Relaxed crystal structures

ZnFe2S3 (Cmc21), relaxed in r2SCAN:
{"group": "Cmc2_1", "cell": {"a": 11.224, "b": 6.659, "c": 6.223}, "sites": [["Zn", "4a", 0, 0.3305, 0], ["Fe", "8b", 0.3345, 0.3375, -0.0062], ["S", "4a", 0, 0.3387, 0.3752], ["S", "8b", 0.3315, 0.3373, 0.3704]]}

BaFe2OS2 (Pmmn), relaxed in r2SCAN:
{"group": "Pmmn", "origin": 2, "cell": {"a": 3.955, "b": 9.448, "c": 6.526}, "sites": [["Ba", "2b", 0.25, 0.75, 0.4891], ["Fe", "4e", 0.25, 0.4271, 0.1128], ["S", "4e", 0.25, 0.4595, 0.7626], ["O", "2a", 0.25, 0.25, 0.2391]]}

CuFe2S3 (Cmc21), relaxed in r2SCAN:
{"group": "Cmc2_1", "cell": {"a": 11.181, "b": 6.417, "c": 6.145}, "sites": [["Cu", "4a", 0, 0.3419, 0], ["Fe", "8b", 0.3336, 0.3383, -0.0154], ["S", "4a", 0, 0.3253, 0.3695], ["S", "8b", 0.3339, 0.3235, 0.3619]]}

CuFe2Se3 (Pnma), relaxed in r2SCAN:
{"group": "Pnma", "cell": {"a": 6.524, "b": 11.587, "c": 6.797}, "sites": [["Cu", "4c", 0.1119, 0.25, 0.0845], ["Fe", "8d", 0.1229, 0.0831, 0.5806], ["Se", "4c", 0.2461, 0.25, 0.4112], ["Se", "8d", 0.2476, 0.5854, 0.4105]]}

AgFe2Se3 (Pnma), relaxed in r2SCAN:
{"group": "Pnma", "cell": {"a": 6.747, "b": 11.923, "c": 7.01}, "sites": [["Ag", "4c", 0.1018, 0.25, 0.0716], ["Fe", "8d", 0.1182, 0.0809, 0.5834], ["Se", "4c", 0.2146, 0.25, 0.4308], ["Se", "8d", 0.2387, 0.5737, 0.3957]]}

BaFe2Se3 (Pmc21), relaxed in r2SCAN:
{"group": "Pmc2_1", "cell": {"a": 5.391, "b": 9.222, "c": 12.275}, "sites": [["Ba", "2a", 0, 0.2225, 0], ["Ba", "2b", 0.5, 0.2695, 0.3662], ["Fe", "4c", 0.2643, 0.1134, 0.679], ["Fe", "4c", 0.2652, 0.3981, 0.6987], ["Se", "2a", 0, 0.0599, 0.2734], ["Se", "2a", 0, 0.2718, 0.5693], ["Se", "2a", 0, 0.4857, 0.3319], ["Se", "2b", 0.5, 0.0069, 0.0401], ["Se", "2b", 0.5, 0.2378, 0.8259], ["Se", "2b", 0.5, 0.4221, 0.0996]]}

BaFe2S3 (Pmc21), relaxed in r2SCAN:
{"group": "Pmc2_1", "cell": {"a": 5.234, "b": 8.841, "c": 11.652}, "sites": [["Ba", "2a", 0, 0.2316, 0], ["Ba", "2b", 0.5, 0.2667, 0.3808], ["Fe", "4c", 0.2603, 0.1058, 0.6864], ["Fe", "4c", 0.2606, 0.3994, 0.6992], ["S", "2a", 0, 0.0533, 0.2873], ["S", "2a", 0, 0.2622, 0.5788], ["S", "2a", 0, 0.4779, 0.3252], ["S", "2b", 0.5, 0.0175, 0.0543], ["S", "2b", 0.5, 0.2422, 0.8247], ["S", "2b", 0.5, 0.4387, 0.0923]]}

SrFe2S3 (Pmc21), relaxed in r2SCAN:
{"group": "Pmc2_1", "cell": {"a": 5.092, "b": 8.677, "c": 11.602}, "sites": [["Sr", "2a", 0, 0.2252, 0], ["Sr", "2b", 0.5, 0.2588, 0.3588], ["Fe", "4c", 0.2599, 0.1103, 0.6757], ["Fe", "4c", 0.2602, 0.4088, 0.7053], ["S", "2a", 0, 0.0713, 0.2631], ["S", "2a", 0, 0.2803, 0.5768], ["S", "2a", 0, 0.4841, 0.3435], ["S", "2b", 0.5, -0.0001, 0.0326], ["S", "2b", 0.5, 0.2361, 0.8236], ["S", "2b", 0.5, 0.4045, 0.113]]}

Ba2Fe4OS5 (Pmc21), relaxed in r2SCAN:
{"group": "Pmc2_1", "cell": {"a": 5.185, "b": 8.61, "c": 11.499}, "sites": [["Ba", "2a", 0, 0.2522, 0], ["Ba", "2b", 0.5, 0.2847, 0.3897], ["Fe", "4c", 0.2377, 0.0987, 0.681], ["Fe", "4c", 0.2353, 0.395, 0.7157], ["S", "2a", 0, 0.0831, 0.2777], ["S", "2a", 0, 0.2767, 0.5606], ["O", "2a", 0, 0.5321, 0.3303], ["S", "2b", 0.5, 0.0142, 0.0486], ["S", "2b", 0.5, 0.2254, 0.8129], ["S", "2b", 0.5, 0.4297, 0.1233]]}

Ba2Fe4OS5 (P21), relaxed in r2SCAN:
{"group": "P2_1", "cell": {"a": 8.824, "b": 11.563, "c": 5.287, "beta": 97.12}, "sites": [["Ba", "2a", 0.2138, 0, 0.0387], ["Ba", "2a", 0.2869, 0.4053, 0.5881], ["Fe", "2a", 0.0998, 0.6961, 0.2684], ["Fe", "2a", 0.1052, 0.6962, 0.7961], ["Fe", "2a", 0.3863, 0.7318, 0.3228], ["Fe", "2a", 0.399, 0.7373, 0.8555], ["S", "2a", 0.0706, 0.2962, 0.0063], ["S", "2a", 0.2799, 0.5783, 0.0662], ["O", "2a", 0.5427, 0.35, 0.8862], ["S", "2a", 0.0117, 0.0674, 0.4907], ["S", "2a", 0.2236, 0.8273, 0.5566], ["S", "2a", 0.4307, 0.1578, 0.3881]]}

Ba2Fe4OS5 (Pmm2), relaxed in r2SCAN:
{"group": "Pmm2", "cell": {"a": 3.96, "b": 10.095, "c": 6.5}, "sites": [["Ba", "1b", 0, 0.5, 0.36], ["Ba", "1c", 0.5, 0, 0.4567], ["Fe", "2g", 0, 0.1666, 0.0602], ["Fe", "2h", 0.5, 0.2912, 0.8348], ["S", "2g", 0, 0.1944, 0.7099], ["S", "2h", 0.5, 0.2734, 0.1878], ["S", "1d", 0.5, 0.5, 0.7219], ["O", "1a", 0, 0, 0.1862]]}
